Relaxed structures from a DFT study of an O vacancy near the interface of monoclinic HfO2(001) on amorphous SiO2

They can include metastable forms and reference structures, such as a clean host or a free molecule. Learned potentials proposed many of the starting structures, and made any amorphous part.

A periodic cell (Hf100O355Si78, charge +1, net moment 1 μB), relaxed in HSE06:
533
Lattice="11.5873 11.5557 0 -11.3424 11.5557 0 0 0 26.6217" pbc="T T T"
O -0.973 1.818 0.117
O 0.506 4.075 0.07
O 2.873 8.646 0.087
O -3.531 8.831 0.109
O 7.904 8.813 0.066
O -8.016 11.331 0.093
O 3.437 11.327 0.093
O -0.862 13.377 0.113
O 0.601 15.639 0.056
O 2.989 20.197 0.093
O 1.189 6.729 0.217
O 1.276 18.291 0.197
O -5.176 15.72 0.318
O 6.279 15.704 0.316
O -1.796 16.875 0.442
O -1.837 5.301 0.527
O 0.584 9.303 0.52
O -8.567 13.863 0.513
O 2.889 13.86 0.512
O 0.696 20.859 0.507
O -3.895 11.813 0.621
O 7.571 11.8 0.626
O 5.445 7.015 0.738
Hf -5.784 11.405 0.69
Hf 5.679 11.404 0.677
O -6.017 7.023 0.753
Hf 3.538 6.784 0.934
Hf -1.473 9.013 0.981
Hf 3.665 18.341 0.953
Hf -1.363 20.565 0.951
Hf 0.778 2.232 1.232
Hf 0.893 13.786 1.225
Hf -3.71 4.486 1.257
Hf -3.581 16.033 1.273
Hf -2.229 12.338 1.415
Hf 9.236 12.341 1.413
Hf 4.845 14.749 1.395
Hf -6.613 14.755 1.404
Hf 0.122 5.585 1.597
Hf -9.066 10.099 1.554
Hf 2.4 10.099 1.554
Hf 0.231 17.147 1.569
Hf -4.649 7.989 1.681
Hf 6.807 7.988 1.667
O 3.611 4.907 1.754
O -10.149 11.871 1.782
O 1.309 11.871 1.78
O -3.037 14.229 1.831
O 8.43 14.238 1.821
O 3.738 16.463 1.764
O -5.612 9.732 1.894
O 5.84 9.725 1.877
O -0.84 7.351 2.01
O -0.744 18.898 1.98
O -1.343 10.687 2.404
O 10.12 10.685 2.393
O -5.88 13.002 2.366
O 5.587 13.005 2.365
O -3.727 6.166 2.47
O 1.02 15.335 2.538
O -3.615 17.722 2.47
O 0.904 3.773 2.554
O 3.277 8.35 2.561
O -8.187 8.354 2.569
O -0.646 1.742 2.747
O -2.854 8.664 2.726
O 8.603 8.668 2.701
O -0.528 13.299 2.742
O 1.666 6.265 2.832
O -7.615 10.96 2.785
O 3.852 10.961 2.782
O -5.052 15.565 2.839
O 6.422 15.573 2.832
O 1.776 17.824 2.807
O -1.145 5.113 3.234
O -7.803 14.41 3.229
O 3.658 14.41 3.225
O -1.051 16.66 3.192
O 1.247 9.738 3.274
O -3.209 12.104 3.29
O 8.263 12.114 3.288
O 1.365 21.292 3.266
O -5.587 7.579 3.49
O 5.875 7.578 3.482
Hf 2.615 4.619 3.702
Hf -1.974 6.968 3.718
Hf 4.831 9.347 3.743
Hf -11.13 11.554 3.656
Hf 0.334 11.556 3.657
Hf -4.2 13.839 3.699
Hf 7.267 13.847 3.693
Hf 2.737 16.176 3.688
Hf -1.862 18.524 3.699
Hf -6.631 9.348 3.751
Hf -7.378 12.608 4.036
Hf 4.09 12.61 4.029
Hf 1.765 7.931 4.132
Hf -2.803 10.295 4.108
Hf 8.662 10.297 4.094
Hf 1.886 19.485 4.127
Hf -0.608 3.351 4.167
Hf -5.153 5.689 4.181
Hf -0.49 14.91 4.152
Hf -5.034 17.245 4.179
O -9.409 12.342 4.419
O 2.057 12.345 4.411
O -2.61 3.038 4.515
O 4.316 5.388 4.485
O -4.814 10.023 4.47
O 6.651 10.031 4.452
O -2.49 14.59 4.513
O 4.439 16.944 4.481
O -0.125 19.115 4.55
O -0.242 7.559 4.571
O 10.543 10.554 5.044
O -5.486 12.87 5.042
O 5.983 12.873 5.036
O 1.307 3.638 5.113
O -3.25 5.933 5.123
O -0.923 10.556 5.051
O 1.424 15.196 5.096
O -3.129 17.489 5.114
O -7.825 8.252 5.16
O 3.64 8.252 5.157
O -0.309 1.468 5.345
O 4.378 10.723 5.346
O -0.191 13.026 5.336
O 2.065 6.077 5.42
O -2.511 8.385 5.381
O -7.088 10.722 5.353
O -4.738 15.333 5.394
O 6.728 15.336 5.39
O 2.186 17.636 5.403
O -2.394 19.943 5.358
O 1.363 8.972 5.921
O -3.187 11.301 5.929
O 8.282 11.298 5.922
O -7.747 13.604 5.908
O 3.719 13.605 5.9
O -0.847 15.95 5.943
O 1.484 20.53 5.913
O -0.965 4.385 5.964
O 5.954 6.597 6.048
O -5.509 6.599 6.051
Hf 1.595 1.741 6.293
Hf -0.61 8.621 6.348
Hf -5.184 10.963 6.302
Hf 6.283 10.966 6.29
Hf 1.717 13.297 6.28
Hf -2.86 15.612 6.345
Hf -0.492 20.183 6.331
Hf -2.982 4.059 6.351
Hf 3.927 6.36 6.378
Hf 4.05 17.917 6.372
Hf -8.359 9.657 6.746
Hf 3.108 9.659 6.742
Hf -1.438 11.976 6.713
Hf 10.027 11.975 6.714
Hf -6.025 14.308 6.725
Hf 5.441 14.309 6.718
Hf 0.774 5.066 6.797
Hf -3.765 7.35 6.798
Hf 0.896 16.623 6.779
Hf -3.642 18.908 6.785
O 2.139 11.449 7.041
O 4.366 4.534 7.146
O -4.743 9.129 7.116
O 6.717 9.127 7.096
O -9.319 11.451 7.053
O -2.37 13.794 7.135
O 9.098 13.794 7.137
O 4.494 16.094 7.142
O -0.148 6.856 7.243
O -0.026 18.415 7.223
O -0.586 10.281 7.647
O -0.46 21.836 7.644
O 1.657 3.355 7.73
O -5.134 12.607 7.666
O 6.335 12.609 7.658
O 1.776 14.915 7.707
O -2.89 5.658 7.776
O -7.461 7.962 7.769
O 4.002 7.963 7.766
O -2.769 17.214 7.765
O -6.678 10.523 7.942
O 4.789 10.523 7.928
O 0.229 12.847 7.946
O 0.11 1.291 7.961
O 2.452 5.92 8.043
O -2.107 8.193 8.044
O -4.317 15.181 7.996
O 7.149 15.183 7.996
O 2.574 17.476 8.03
O -1.985 19.753 8.021
O 2.01 9.304 8.506
O -2.516 11.637 8.523
O 8.953 11.642 8.518
O 4.405 13.99 8.538
O 2.135 20.862 8.506
O -0.302 4.708 8.629
O -7.056 13.99 8.555
O -0.185 16.266 8.608
O -4.797 7.035 8.685
O 6.671 7.04 8.672
Hf -5.792 8.809 8.947
Hf 5.676 8.813 8.933
Hf -10.361 11.12 8.885
Hf 1.092 11.116 8.872
Hf -3.43 13.429 8.903
Hf 8.042 13.431 8.903
Hf 3.328 4.211 8.976
Hf 3.453 15.768 8.966
Hf -1.227 6.512 9.075
Hf -1.101 18.073 9.052
Hf -6.636 12.154 9.301
Hf 4.832 12.155 9.284
Hf 0.17 2.894 9.388
Hf -4.355 5.207 9.438
Hf -2.087 9.834 9.363
Hf 9.388 9.836 9.352
Hf 0.288 14.453 9.366
Hf -4.233 16.768 9.427
Hf 2.622 19.112 9.448
Hf 2.494 7.561 9.45
O -4.069 9.53 9.749
O 7.4 9.544 9.722
O -8.628 11.821 9.694
O 2.836 11.808 9.668
O -1.817 2.44 9.877
O 0.533 7.109 9.927
O -1.7 14 9.863
O 5.227 16.45 9.867
O -6.24 16.46 9.852
O 0.657 18.669 9.91
O -0.206 10.134 10.203
O -0.078 21.698 10.203
O 2.039 3.182 10.337
O -4.749 12.406 10.264
O 6.717 12.403 10.254
O 2.15 14.737 10.299
O -2.495 5.376 10.401
O -7.033 7.738 10.394
O 4.432 7.745 10.388
O -2.372 16.948 10.394
O -6.319 10.232 10.524
O 5.148 10.234 10.51
O 0.595 12.55 10.544
O 7.468 14.85 10.532
O -3.997 14.854 10.537
O 0.482 1.003 10.567
O 2.841 5.607 10.636
O 2.963 17.16 10.623
O -1.641 19.483 10.714
O -1.767 7.91 10.751
O 2.119 8.838 11.108
O -2.49 10.948 11.147
O 8.981 10.958 11.135
O -7.01 13.171 11.102
O 4.448 13.178 11.068
O 2.242 20.406 11.098
O -0.081 15.431 11.242
O -0.199 3.875 11.263
O -4.738 6.128 11.537
Hf 2.452 12.765 11.521
O -4.617 17.689 11.491
Hf -2.238 3.632 11.588
Hf 4.725 5.94 11.605
Hf -4.397 10.457 11.618
Hf 7.075 10.463 11.596
Hf -9.007 12.785 11.561
Hf -2.114 15.183 11.577
Hf 4.844 17.485 11.622
Hf 0.126 8.25 11.714
Hf 0.249 19.823 11.693
Hf -0.699 11.53 11.827
Hf 10.763 11.544 11.835
Hf -5.2 13.765 11.803
Hf 6.259 13.761 11.792
Hf -7.614 9.48 11.904
Hf 3.861 9.474 11.894
Hf 1.574 4.593 12.035
Hf 1.689 16.148 12.013
Hf -2.915 18.589 12.34
Hf -3.039 7.041 12.41
O -3.937 8.764 12.412
O 7.54 8.761 12.364
O -8.447 11.149 12.368
O 3.035 11.146 12.356
O -6.3 15.442 12.474
O 5.137 15.411 12.494
O 1.59 18.437 12.549
O 1.48 6.875 12.578
O -0.434 9.838 12.715
O -0.31 21.403 12.71
O -1.691 13.207 12.784
O 9.764 13.21 12.803
O 2.668 14.446 12.838
O 2.584 2.92 12.914
O -4.129 12.233 12.885
O 7.332 12.235 12.88
O -7.462 7.725 13.004
O 4.017 7.723 13.006
O 7.743 14.635 13.038
O -2.096 4.94 13.099
O -6.015 10.547 13.092
O 5.472 10.507 13.083
O -3.708 14.629 13.053
O -1.983 16.512 13.063
O -0.953 7.066 13.183
O -10.651 12.224 13.176
O 0.823 12.198 13.152
O -0.852 18.641 13.156
O 3.311 5.397 13.27
O 3.414 16.953 13.254
Si 4.121 14.658 13.539
Si 2.734 6.887 13.587
O 4.904 13.153 13.607
Si -3.073 13.257 13.638
Si 8.374 13.27 13.644
Si -7.294 14.749 13.578
O 0.606 16.343 13.634
Si 2.836 18.441 13.573
O 0.498 4.776 13.658
O -6.542 13.218 13.669
Si -0.855 5.575 13.938
Si -0.743 17.15 13.902
Si -6.306 11.641 14.248
Si 5.168 11.606 14.231
O 1.611 9.796 14.273
O -3.281 18.467 14.33
O 1.724 21.38 14.274
O -3.309 6.927 14.408
Si -10.648 11.279 14.476
Si 0.838 11.262 14.458
O 2.326 7.386 15.081
O -0.658 11.005 15.07
O 3.949 11.031 15.083
O 10.772 11.013 15.063
O -7.542 11.103 15.095
O 4.001 15.073 15.05
O -7.228 15.283 15.079
O 2.405 18.945 15.051
O -3.103 13.209 15.264
O 8.318 13.254 15.268
O -5.185 11.79 15.393
O 6.269 11.804 15.387
O -1.003 5.358 15.545
Si 1.626 8.782 15.544
O -0.927 16.958 15.502
Si 1.731 20.34 15.527
O -2.489 9.129 15.607
O 8.962 9.083 15.555
O 1.653 11.938 15.709
Si -3.115 19.193 15.728
Si -3.148 7.646 15.821
O -9.851 11.935 15.751
O 0.087 8.633 15.996
Si -1.087 9.775 16.039
O 0.187 20.201 15.961
Si -0.997 21.319 16.008
Si -4.386 12.886 16.24
Si 7.009 12.956 16.225
Si -8.577 11.098 16.313
Si 2.915 11.108 16.299
O 6.747 7.854 16.364
O 6.102 14.293 16.434
O -4.6 7.739 16.5
O -5.264 14.243 16.509
Si -6.637 15.081 16.549
Si 4.705 15.129 16.487
O -8.995 9.562 16.669
O 2.487 9.573 16.68
O 4.875 16.698 16.793
O -2.246 6.945 17.012
Si -1.101 17.389 17.037
O -2.362 18.401 16.958
O 4.968 5.042 17.144
Si -1.078 5.836 17.077
O -7.811 14.441 17.428
O 0.378 6.427 17.541
O -1.185 10.344 17.531
O 10.199 10.303 17.507
O 3.627 14.502 17.503
O -6.867 7.693 17.633
O -7.967 11.813 17.616
O 3.531 11.858 17.576
O 0.233 18.128 17.57
O 4.598 7.718 17.7
Si 6.129 8.354 17.733
O -4.059 12.269 17.692
O 7.332 12.356 17.694
Si -5.352 8.27 17.803
O -5.104 9.856 17.846
O 6.36 9.915 17.876
Si 4.305 17.705 17.927
Si 4.27 6.181 18.012
O -1.325 16.188 18.146
O 2.719 17.574 18.102
O -1.372 4.704 18.239
Si -8.265 13.211 18.367
Si 3.184 13.23 18.372
O 2.793 5.897 18.467
O 1.516 1.749 18.715
Si -4.402 11.029 18.705
Si 7.047 11.126 18.724
O 1.61 13.236 18.704
Si 1.298 17.929 18.758
Si 1.261 6.329 18.879
O 6.704 7.669 19.122
Si -1.388 10.57 19.099
Si 10.066 10.599 19.071
O -4.835 7.688 19.236
O 5.053 17.225 19.273
O -2.985 10.636 19.396
O 8.472 10.726 19.39
O 10.882 11.941 19.415
O -0.615 11.92 19.509
O 1.365 7.727 19.638
Si -0.648 15.912 19.622
O 1.423 19.269 19.626
Si -0.751 4.381 19.728
O -7.324 13.297 19.663
O 4.084 13.282 19.694
O 0.743 16.733 19.696
O 0.656 5.191 19.834
O -5.515 11.357 19.827
Si 0.392 1.474 19.855
Si 6.128 6.422 19.929
O -0.696 9.361 19.929
O 5.937 11.391 19.858
Si 0.505 13.015 19.869
O -0.606 20.956 19.931
O -0.441 2.836 20.018
O -0.329 14.385 19.988
Si -5.361 6.419 20.081
O -4.123 16.862 20.18
O -4.127 5.425 20.331
O -9.654 10.118 20.443
Si 0.747 8.923 20.515
O 1.83 10.134 20.467
Si 0.838 20.473 20.497
Si -6.51 12.312 20.651
Si 4.936 12.35 20.687
O -1.649 16.418 20.798
O -1.703 4.861 20.938
O 5.151 6.65 21.177
O -10.153 12.548 21.199
O 1.315 12.566 21.219
Si -3.097 16.548 21.441
O -6.03 6.812 21.509
O -7.663 11.536 21.513
O -5.48 13.219 21.492
O 5.963 13.273 21.503
Si -3.17 5.008 21.563
Si -9.266 11.224 21.574
Si 2.202 11.246 21.604
O 3.808 11.547 21.563
O -6.19 15.668 21.93
O 5.334 15.741 22.01
O 0.668 20.031 22.048
O 0.576 8.47 22.059
O -3.649 15.17 22.114
O 7.861 15.143 22.166
Si -5.124 14.512 22.356
Si 6.362 14.549 22.387
O -3.17 17.839 22.439
Si 4.913 5.623 22.45
Si 5.135 17.243 22.592
O -3.201 6.195 22.685
O -9.739 10.597 23.01
O 1.718 10.606 23.031
O 3.46 5.771 23.058
O 3.641 17.362 23.124
Si 0.749 9.33 23.419
Si 0.87 20.885 23.405
O 5.954 5.938 23.627
Si -3.978 18.231 23.821
O -5.48 5.831 23.874
O -0.693 9.806 23.941
O -5.295 14.014 23.886
O 6.171 14.002 23.905
O -0.567 21.371 23.933
Si -4.089 6.608 23.994
O 7.076 8.216 24.165
O -4.371 8.168 24.257
O -1.221 12.242 24.335
O 10.252 12.248 24.332
O -0.26 2.978 24.433
O 1.703 4.623 24.395
O -0.152 14.535 24.424
O 1.831 16.167 24.382
O -3.189 10.397 24.494
O 8.276 10.41 24.476
Si 3.198 5.16 24.556
O 1.33 8.403 24.603
O -7.82 13.002 24.594
O 3.641 12.985 24.593
Si 3.326 16.704 24.578
O 1.455 19.966 24.593
O -0.611 17.07 24.725
O -0.752 5.5 24.766
Si -1.664 10.751 24.802
Si 9.802 10.758 24.791
Si -6.538 13.988 24.904
Si 4.923 13.974 24.908
O 4.274 15.438 24.945
O -7.166 15.465 24.892
Si 0.311 4.342 25.085
Si 0.433 15.901 25.064
O -3.173 17.598 25.062
Si -0.381 1.601 25.218
Si -0.269 13.16 25.214
O -3.318 6.032 25.299
Si -4.2 9.409 25.3
Si 7.254 9.422 25.264
O 3.448 6.231 25.673
O -5.525 10.2 25.722
O 5.933 10.213 25.694
O -10.217 12.631 25.675
O 1.238 12.639 25.675
Si -1.69 17.78 25.692
O 3.542 17.757 25.721
Si -1.784 6.213 25.779
O -1.318 7.716 26.015
Si -8.584 12.657 25.987
Si 2.873 12.653 25.985
O -1.234 19.279 25.973
Si 1.373 8.213 26.201
Si 1.493 19.77 26.191
O -1.497 10.747 26.417
O 9.958 10.748 26.407
O -6.132 13.399 26.372
O 5.324 13.377 26.378
